Relaxed structures: amorphous Si65N30O5 at 2.504 g/cm³

A learned potential made each cell by melting and quenching, and DFT then relaxed it at 0 K.

A cell of the glass, at a fixed density (30 N, 5 O and 65 Si atoms), relaxed in r2SCAN+rVV10:
100
Lattice="11.5538 0 0 0 11.5538 0 0 0 11.5538" pbc="T T T"
Si 9.149 4.44 0.016
Si 6.537 2.29 0.348
N 9.193 9.09 0.295
N 0.864 7.158 0.551
N 2.054 9.454 0.796
N 5.405 5.644 0.862
Si 1.266 4.06 0.963
N 6.647 9.823 1.087
Si 5.075 3.917 1.202
Si 3.642 8.905 1.162
N 10.662 1.728 1.426
N 11.225 10.527 1.486
Si 8.278 9.762 1.658
Si 5.421 10.923 1.684
N 3.399 7.377 1.863
N 8.704 11.42 1.97
Si 1.721 6.983 2.076
Si 10.347 0.243 2.249
Si 7.566 1.176 2.231
Si 0.994 9.695 2.201
Si 11.174 3.171 2.311
Si 4.777 6.442 2.312
Si 8.984 4.434 2.406
N 4.208 9.947 2.43
N 6.147 0.386 2.836
Si 2.052 4.928 3.028
N 0.796 8.134 3.026
Si 4.291 4.365 3.372
N 1.705 10.656 3.463
Si 7.959 6.283 3.67
Si 8.412 8.661 3.746
N 10.754 0.353 3.896
Si 8.186 2.716 3.887
Si 3.354 10.295 3.919
Si 5.825 7.256 4.233
Si 5.817 0.11 4.508
N 4.032 0.225 4.543
Si 0.259 2.905 4.636
Si 0.22 7.542 4.605
Si 0.721 11.512 4.58
N 1.519 1.552 4.862
Si 3.207 1.638 4.934
Si 9.962 1.614 4.879
Si 0.815 5.159 5.041
Si 6.604 9.457 5.029
Si 4.728 3.314 5.492
Si 8.937 5.212 5.473
Si 9.57 7.509 5.49
Si 6.712 1.97 5.637
Si 4.136 6.929 6.031
Si 3.299 9.096 6.044
N 0.342 10.604 6.038
Si 0.982 8.949 6.346
N 9.615 0.878 6.4
Si 2.304 5.613 6.826
Si 10.83 11.419 7.128
Si 7.468 5.59 7.285
Si 6.754 9.249 7.39
Si 8.377 1.532 7.478
Si 3.967 4.121 7.562
Si 8.464 7.629 7.787
Si 5.277 6.013 7.904
N 0.379 8.23 7.864
O 0.17 0.894 8
Si 4.488 9.668 8.031
Si 8.365 3.767 8.318
O 9.938 4.329 8.293
N 10.069 10.407 8.261
O 2.589 1.424 8.667
O 0.782 3.301 8.727
Si 1.288 6.878 8.655
Si 10.751 8.96 8.903
Si 1.056 1.727 9.008
Si 3.917 2.326 9.127
Si 5.026 0.181 9.297
Si 11.15 4.216 9.334
N 9.394 7.94 9.27
Si 9.03 11.454 9.278
Si 6.984 10.476 9.39
N 5.001 6.627 9.552
N 0.334 5.766 9.66
Si 3.998 8.059 9.74
N 2.286 7.787 9.839
Si 7.211 3.975 10.363
N 11.526 9.326 10.426
O 0.695 1.453 10.572
N 10.39 3.377 10.732
N 9.941 0.212 10.763
Si 6.092 6.062 10.852
Si 8.937 7.571 10.942
N 7.199 7.417 11.083
Si 1.312 8.487 11.11
Si 10.757 1.719 11.25
Si 6.352 8.98 11.162
N 4.605 8.739 11.263
Si 0.056 5.872 11.398
N 9.822 6.088 11.44
Si 4.657 0.82 11.547
Si 3.356 2.902 11.52
Si 10.49 10.211 11.495

A cell of the glass, at a fixed density (30 N, 5 O and 65 Si atoms), relaxed in r2SCAN+rVV10:
100
Lattice="11.5538 0 0 0 11.5538 0 0 0 11.5538" pbc="T T T"
N 4.633 7.432 0.024
Si 3.045 1.808 0.141
Si 5.817 2.966 0.066
Si 4.474 5.677 0.091
Si 3.125 8.28 0.303
Si 0.725 3.918 0.413
N 3.346 10.001 0.408
Si 8.6 1.501 0.76
N 4.337 2.659 0.898
N 0.977 5.592 0.857
N 7.01 2.224 1.081
Si 10.829 8.611 1.143
N 2.31 0.903 1.443
Si 8.907 5.125 1.447
N 3.612 5.256 1.551
N 2.332 7.81 1.793
N 0.343 3.065 1.888
Si 6.964 10.262 1.901
Si 3.032 10.877 1.924
Si 7.23 7.904 1.982
Si 2.198 6.087 2.076
Si 4.041 3.73 2.253
Si 9.437 7.17 2.324
N 0.085 9.453 2.469
Si 1.578 2.002 2.584
Si 8.755 0.101 2.653
Si 6.8 2.639 2.792
Si 1.741 9.089 2.836
N 5.572 3.861 2.97
Si 5.096 10.89 3.156
N 2.732 3.143 3.286
Si 11.023 3.953 3.365
Si 5.535 7.143 3.421
Si 10.56 10.437 3.406
Si 8.536 4.011 3.531
O 1.066 1.095 3.821
N 1.885 5.762 3.767
Si 6.241 5.061 4.05
Si 5.902 1.131 4.361
Si 1.712 4.119 4.373
Si 10.378 6.22 4.414
N 1.832 8.47 4.44
Si 0.037 0.388 4.863
Si 1.093 6.946 4.862
Si 8.061 0.653 4.959
Si 9.227 9.46 5.031
Si 5.206 9.767 5.219
Si 6.519 7.855 5.397
Si 3.061 8.965 5.587
O 10.836 1.577 5.655
O 2.989 0.592 5.823
N 8.431 10.712 5.846
Si 8.834 7.415 5.853
Si 4.344 1.47 6.12
N 1.973 3.997 6.145
O 0.68 11.066 6.07
Si 5.433 4.817 6.283
Si 9.431 2.041 6.392
Si 9.581 4.436 6.511
N 1.459 6.654 6.543
Si 2.231 10.868 6.504
Si 3.549 3.479 6.822
Si 1.026 5.115 7.149
Si 5.336 6.924 7.261
Si 3.026 7.538 7.425
Si 5.469 10.768 7.424
Si 7.809 10.517 7.505
Si 7.348 4.643 7.596
N 5.01 0.931 7.667
N 10.91 4.796 7.69
Si 8.571 8.234 8.041
O 2.435 10.767 8.118
Si 8.671 0.965 8.46
N 3.404 3.01 8.545
Si 3.69 9.689 8.581
N 1.471 5.088 8.941
Si 4.502 1.748 9.107
Si 7.366 2.85 9.138
Si 6.985 6.801 9.099
Si 11.255 5.055 9.387
Si 2.574 6.553 9.462
Si 2.663 3.983 9.736
Si 10.18 8.118 9.653
N 5.871 2.415 9.959
N 11.001 6.64 10.088
N 3.577 5.355 10.215
N 8.238 3.787 10.34
N 3.68 0.862 10.397
Si 4.194 10.749 10.617
Si 8.611 11.404 10.588
N 11.05 3.924 10.69
N 1.987 7.604 10.703
Si 10.472 9.974 10.879
Si 7.495 5.236 11.048
N 2.025 3.103 11.088
Si 6.491 10.409 11.121
Si 6.279 8.015 11.273
Si 9.546 3.492 11.448
N 5.913 4.736 11.545
Si 0.52 7.025 11.498

A cell of the glass, at a fixed density (30 N, 5 O and 65 Si atoms), relaxed in r2SCAN+rVV10:
100
Lattice="11.5538 0 0 0 11.5538 0 0 0 11.5538" pbc="T T T"
Si 11.432 4.695 0.034
N 7.243 2.523 0.078
Si 5.856 9.109 0.326
Si 3.45 2.353 0.357
Si 8.369 5.665 0.485
Si 0.67 6.915 0.504
Si 10.185 8.226 0.481
N 9.757 4.61 0.587
N 4.321 5.881 0.646
N 4.217 8.844 0.862
N 8.448 0.239 1.048
Si 3.431 10.428 0.989
Si 1.237 2.881 1.074
Si 0.1 0.786 1.162
Si 4.273 4.277 1.444
Si 4.098 7.299 1.691
Si 6.87 2.632 1.78
N 6.507 9.638 1.879
O 9.834 8.907 1.956
Si 4.364 0.887 2.124
Si 9.517 1.254 2.134
Si 7.243 11.181 2.125
N 6.159 1.031 2.244
N 5.848 4.022 2.245
Si 9.283 4.245 2.245
N 8.053 5.513 2.196
Si 1.416 10.301 2.22
N 8.51 2.721 2.374
Si 1.807 7.633 2.441
N 5.633 7.099 2.587
Si 2.4 3.81 2.921
Si 6.479 5.564 2.948
Si 6.421 8.513 3.257
Si 9.12 9.25 3.377
O 8.211 10.663 3.399
O 7.985 8.115 3.619
Si 1.268 5.728 3.805
Si 10.848 4.573 3.864
Si 3.109 1.783 4.102
Si 9.728 0.976 4.42
Si 1.646 11.113 4.447
O 10.228 9.38 4.556
N 6.317 5.666 4.709
N 5.728 8.794 4.845
Si 11.172 2.638 5.253
Si 10.884 10.783 5.262
N 7.949 3.368 5.577
Si 5.659 7.125 5.615
Si 6.435 4.214 5.71
Si 9.48 4.199 5.67
Si 4.595 2.657 5.9
Si 2.868 9.716 5.938
Si 8.141 1.649 6.026
Si 1.428 5.914 6.097
Si 5.171 10.086 6.061
Si 3.285 7.345 6.509
Si 5.949 0.813 6.629
N 9.421 5.328 6.993
N 3.926 3.622 7.315
Si 0.659 2.516 7.416
N 6.503 4.789 7.352
N 9.116 1.369 7.491
Si 10.962 6.074 7.495
Si 6.944 7.718 7.527
Si 9.93 11.294 7.499
Si 2.297 4.296 7.599
O 10.687 7.663 7.841
Si 8.116 9.739 7.801
Si 1.746 10.147 7.932
Si 8.076 5.12 8.101
Si 5.336 9.269 8.343
Si 5.174 4.271 8.353
N 11.017 3.115 8.554
Si 3.171 6.259 8.722
N 7.755 6.705 8.75
Si 1.235 0.676 8.824
Si 9.478 2.432 8.842
Si 0.118 8.654 8.761
Si 5.621 1.293 9.06
N 8.399 3.771 9.186
Si 0.161 4.572 9.213
N 5.772 3.024 9.384
N 4.68 5.61 9.399
Si 3.22 9.472 9.639
N 8.305 9.354 9.695
N 6.863 0.432 10.046
Si 3.41 0.858 10.047
Si 6.686 10.289 9.995
Si 1.787 7.599 10.09
Si 7.817 7.652 10.178
Si 10.152 9.738 10.206
N 9.528 1.443 10.281
Si 7.091 3.603 10.354
Si 10.957 0.379 10.473
N 3.383 10.804 10.815
Si 5.479 6.085 10.895
N 6.237 7.667 10.971
Si 8.058 1.099 11.139
N 6.947 5.155 11.076
N 8.884 7.19 11.433

A cell of the glass, at a fixed density (30 N, 5 O and 65 Si atoms), relaxed in r2SCAN+rVV10:
100
Lattice="11.5538 0 0 0 11.5538 0 0 0 11.5538" pbc="T T T"
Si 2.384 9.71 0.312
Si 10.901 4.349 0.605
Si 3.131 4.674 0.705
Si 9.57 0.159 0.781
Si 9.827 7.832 0.768
Si 1.521 0.269 0.899
Si 7.178 11.482 0.887
Si 0.645 8.106 1.124
Si 1.163 5.796 1.212
Si 5.302 5.363 1.326
Si 3.137 2.339 1.367
O 3.581 9.197 1.373
Si 7.381 2.167 1.684
Si 5.362 3.211 2.282
Si 11.29 11.31 2.425
Si 9.785 4.228 2.554
Si 9.046 8.314 2.937
O 5.686 9.099 2.941
Si 4.08 9.301 2.917
Si 11.384 9.075 3.221
Si 1.245 5.827 3.485
O 3.687 10.779 3.463
Si 7.059 9.695 3.622
Si 2.535 2.056 3.699
Si 8.763 6.037 3.672
Si 8.013 2.256 3.922
O 3.372 8.244 3.923
Si 0.448 1.026 4.33
Si 10.297 2.662 4.266
Si 4.162 0.5 4.395
Si 2.754 4.283 4.374
Si 6.592 0.447 4.49
Si 5.128 4.044 4.526
Si 10.793 5.378 4.479
Si 1.998 7.681 4.638
N 0.811 9.032 4.704
Si 7.445 4.449 4.781
O 7.024 9.114 5.175
N 10.705 3.902 5.413
N 3.746 0.173 6.041
N 0.665 0.267 5.965
Si 0.798 10.039 6.146
N 6.724 0.091 6.23
N 2.28 6.886 6.165
Si 2.284 5.141 6.455
Si 6.66 9.937 6.524
Si 5.089 3.883 6.941
N 2.275 9.47 6.922
Si 3.732 10.342 7.046
Si 10.927 3.964 7.076
Si 7.967 4.08 7.072
N 5.145 9.375 7.141
N 11.113 9.685 7.286
N 0.815 4.851 7.403
N 3.741 4.862 7.381
Si 3.737 1.176 7.464
Si 0.774 1.282 7.453
Si 6.65 1.313 7.473
N 5.14 2.203 7.492
N 8.039 2.371 7.457
Si 2.292 7.881 7.571
N 2.306 2.098 7.733
N 10.943 2.349 7.68
N 6.481 4.664 7.743
N 7.843 9.639 7.686
N 9.464 4.695 7.758
Si 9.409 1.909 8.447
N 0.864 7.469 8.496
N 3.695 7.542 8.544
N 9.517 7.47 8.495
Si 10.988 8.411 8.459
N 3.708 11.304 8.49
N 9.441 0.183 8.624
Si 5.158 8.478 8.637
Si 10.879 10.805 8.604
Si 8.047 8.32 8.732
N 0.641 0.263 8.842
Si 3.943 5.824 8.84
N 6.576 7.443 8.76
Si 0.615 5.776 8.891
Si 7.999 10.851 8.888
N 6.74 0.43 8.966
Si 9.821 5.825 9.038
Si 6.22 5.743 9.089
Si 2.468 2.564 9.486
N 10.789 9.556 9.756
N 5.213 9.535 10.04
N 9.209 2.593 10.052
Si 2.363 4.79 10.105
N 8.078 9.569 10.14
Si 3.877 10.698 10.113
Si 0.822 1.178 10.358
Si 6.404 1.145 10.541
Si 4.096 1.401 10.908
Si 7.718 2.957 10.945
Si 9.658 9.697 11.042
Si 10.451 2.146 11.214
Si 6.977 5.138 11.184
Si 9.225 5.778 11.286
Si 6.495 9.198 11.285

A cell of the glass, at a fixed density (30 N, 5 O and 65 Si atoms), relaxed in r2SCAN+rVV10:
100
Lattice="11.5538 0 0 0 11.5538 0 0 0 11.5538" pbc="T T T"
Si 1.394 10.742 0.139
Si 6.74 1.587 0.16
Si 3.043 8.097 0.208
Si 10.431 9.455 0.619
N 2.594 0.316 0.841
O 0.184 4.063 0.872
Si 5.197 5.752 0.945
O 9.979 5.963 0.855
Si 10.109 4.328 0.996
Si 3.022 4.903 1.103
N 3.148 3.117 1.251
Si 6.071 7.957 1.381
N 0.272 10.264 1.366
Si 8.445 10.55 1.438
Si 10.805 7.232 1.534
Si 8.069 1.325 2.099
Si 1.716 6.733 2.084
Si 5.745 1.219 2.21
Si 3.233 11.52 2.465
N 4.964 11.181 2.566
Si 3.958 2.641 2.735
Si 6.6 4.949 2.67
Si 8.691 3.548 2.782
Si 0.564 10.247 3.045
Si 8.062 9.085 3.19
N 2.306 10.294 3.203
N 3.09 1.377 3.585
Si 0.152 1.703 3.655
Si 10.088 7.958 3.653
Si 7.085 6.979 3.776
N 11.343 11.535 3.831
N 1.911 6.869 3.857
N 0.023 8.859 3.942
Si 4.634 4.444 3.952
Si 5.576 10.616 4.117
N 7.172 10.001 4.374
Si 3.301 6.23 4.674
N 4.546 9.329 4.69
Si 2.876 9.82 4.809
Si 5.098 7.661 4.903
Si 1.267 8.151 4.889
N 5.38 0.506 5.081
Si 9.096 4.131 5.084
Si 8.991 6.487 5.149
Si 3.719 1.07 5.229
N 11.47 1.788 5.421
Si 10.932 0.13 5.516
N 2.807 11.281 5.832
Si 11.134 3.397 5.951
Si 7.583 9.691 6.093
Si 6.567 1.038 6.249
Si 4.889 3.811 6.177
N 3.725 2.416 6.33
Si 7.139 3.283 6.278
Si 8.734 0.134 6.379
N 2.944 6.236 6.421
N 0.669 7.759 6.481
N 5.426 7.166 6.6
N 0.222 10.612 6.634
Si 9.071 8.079 6.855
Si 11.196 9.025 7.191
Si 1.821 11.136 7.241
Si 4.426 5.895 7.293
Si 1.017 4.255 7.359
Si 1.516 6.534 7.358
Si 5.943 8.594 7.448
Si 2.734 2.496 7.796
N 1.682 1.097 8.098
N 2.577 9.908 8.262
Si 5.729 0.274 8.421
Si 9.309 1.094 8.518
Si 7.835 2.998 8.454
Si 4.343 9.875 8.58
O 9.023 4.171 8.738
Si 7.761 8.314 8.839
N 1.888 7.185 8.939
N 11.474 9.16 8.899
N 10.682 2.006 9.136
N 4.321 5.868 9.06
Si 1.589 8.876 9.296
Si 7.661 10.568 9.412
Si 0.68 1.337 9.541
N 9.315 11.19 9.466
Si 4.339 1.981 9.561
Si 10.162 3.558 9.701
O 11.498 4.494 9.831
Si 10.707 10.297 9.998
Si 6.215 3.205 10.085
Si 2.952 6.393 10.059
Si 5.651 5.462 10.201
N 0.456 11.424 10.392
N 1.473 2.397 10.661
Si 6.829 7.376 10.752
Si 5.058 9.157 10.902
Si 1.002 4.018 10.99
N 2.334 5.067 11.025
N 1.92 9.233 10.967
O 9.511 3.572 11.217
Si 6.675 10.812 11.457
Si 2.899 1.876 11.552

A cell of the glass, at a fixed density (30 N, 5 O and 65 Si atoms), relaxed in r2SCAN+rVV10:
100
Lattice="11.5538 0 0 0 11.5538 0 0 0 11.5538" pbc="T T T"
N 1.403 4.271 0.042
N 8.165 5.812 0.176
Si 5.649 10.797 0.178
Si 6.488 5.392 0.273
Si 5.15 8.028 0.274
O 1.692 1.59 0.476
Si 10.569 8.266 0.592
Si 1.161 0.006 0.705
Si 10.418 10.702 0.669
N 6.151 3.918 1.134
N 5.439 6.541 1.054
Si 7.043 0.872 1.221
N 10.263 4.53 1.236
Si 8.615 7.212 1.234
N 5.784 9.355 1.211
Si 4.486 3.367 1.33
Si 0.438 4.827 1.401
Si 0.889 7.141 1.675
O 2.027 10.887 1.93
Si 7.258 8.948 2.044
Si 8.669 10.905 2.173
N 3.733 4.664 2.251
Si 9.148 4.757 2.591
Si 4.808 6.001 2.581
Si 6.928 3.939 2.726
N 8.713 6.45 2.787
N 0.9 4.192 2.942
Si 4.054 1.67 3.015
Si 3.309 10.924 3.026
Si 6.35 1.705 3.309
N 3.963 7.365 3.267
Si 2.586 4.189 3.428
N 6.191 5.407 3.468
N 6.615 8.217 3.525
Si 4.907 8.772 3.7
Si 2.317 7.038 3.809
Si 7.353 6.652 3.871
N 2.969 2.606 4.048
N 9.78 4.237 4.114
Si 11.44 3.988 4.359
Si 9.57 11.134 4.386
N 2.619 5.463 4.596
N 0.306 2.409 4.843
Si 7.541 0.633 4.976
Si 2.535 10.475 5.246
Si 1.227 8.515 5.264
Si 1.948 2.188 5.428
N 8.067 6.227 5.392
Si 10.435 9.045 5.44
Si 10.948 1.159 5.599
Si 8.806 4.618 5.565
N 0.277 4.99 5.76
Si 4.587 9.559 5.879
Si 1.943 5.036 6.137
Si 7.74 2.616 6.222
Si 9.272 7.149 6.327
Si 6.4 10.853 6.502
N 2.376 3.416 6.613
Si 1.293 0.277 6.721
O 6.296 2.816 6.997
Si 10.607 5.353 6.957
Si 9.491 1.711 7.399
N 2.298 6.1 7.4
Si 1.906 7.836 7.422
Si 11.334 10.052 7.414
O 6.258 0.293 7.843
O 4.116 1.643 7.903
Si 4.106 8.483 7.886
Si 7.687 9.512 7.904
Si 5.73 1.778 8.129
Si 3.091 2.906 8.078
Si 9.39 11.032 8.2
Si 8.312 7.363 8.433
N 4.666 6.89 8.45
N 4.142 4.131 8.622
Si 3.413 5.69 8.666
Si 0.885 1.258 8.992
N 4.542 9.72 9.028
Si 6.148 6.69 9.338
Si 0.78 8.691 9.337
N 2.039 2.499 9.394
Si 10.998 5.479 9.422
Si 10.159 2.106 9.616
N 6.193 2.351 9.706
Si 6.197 9.637 9.688
Si 10.285 7.677 9.828
Si 5.089 3.711 10.006
Si 1.495 10.806 10.106
N 5.943 5.193 10.228
Si 1.648 5.547 10.345
Si 9.25 0.119 10.377
N 6.205 8.014 10.449
Si 3.667 10.067 10.487
N 8.943 3.139 10.573
Si 7.634 1.93 10.721
Si 2.245 2.846 11.084
Si 9.458 4.674 11.211
N 3.949 3.213 11.261
Si 2.003 7.652 11.274
N 3.534 8.494 11.346
